Relaxed crystal structures

AlH3 (Cmcm), relaxed in r2SCAN:
{"group": "Cmcm", "cell": {"a": 6.473, "b": 11.047, "c": 6.547}, "sites": [["Al", "4a", 0, 0, 0], ["Al", "8d", 0.25, 0.25, 0], ["H", "4c", 0, 0.0438, 0.25], ["H", "8f", 0, 0.2858, 0.0557], ["H", "8g", 0.2063, 0.714, 0.25], ["H", "16h", 0.1906, 0.1024, 0.5503]]}

K3AlH6 (P21/c), relaxed in r2SCAN:
{"group": "P2_1/n", "cell": {"a": 6.038, "b": 5.935, "c": 8.463, "beta": 89.15}, "sites": [["Al", "2a", 0, 0, 0], ["K", "2d", 0, 0, 0.5], ["K", "4e", 0.9959, 0.4857, 0.2461], ["H", "4e", 0.0578, 0.0054, 0.204], ["H", "4e", 0.2793, 0.3104, 0.5326], ["H", "4e", 0.1825, 0.2285, 0.9693]]}

Na2MnAlH6 (Fm-3m), no spin, relaxed in r2SCAN:
{"group": "Fm-3m", "cell": {"a": 6.96}, "sites": [["Mn", "4a", 0, 0, 0], ["Al", "4b", 0.5, 0.5, 0.5], ["Na", "8c", 0.25, 0.25, 0.25], ["H", "24e", 0.2491, 0, 0]]}

Li3Ca4Al2H9 (I4mm), relaxed in r2SCAN:
{"group": "I4mm", "cell": {"a": 3.688, "c": 32.726}, "sites": [["Ca", "2a", 0, 0, 0.5564], ["Ca", "2a", 0, 0, 0.4451], ["Ca", "2a", 0, 0, 0.6665], ["Ca", "2a", 0, 0, 0.334], ["Li", "2a", 0, 0, -0.0023], ["Li", "2a", 0, 0, 0.1093], ["Li", "2a", 0, 0, 0.8879], ["Al", "4b", 0, 0.5, 0.2549], ["H", "4b", 0, 0.5, -0.0055], ["H", "4b", 0, 0.5, 0.106], ["H", "4b", 0, 0.5, 0.8824], ["H", "2a", 0, 0, 0.0523], ["H", "2a", 0, 0, 0.941], ["H", "2a", 0, 0, 0.1649]]}
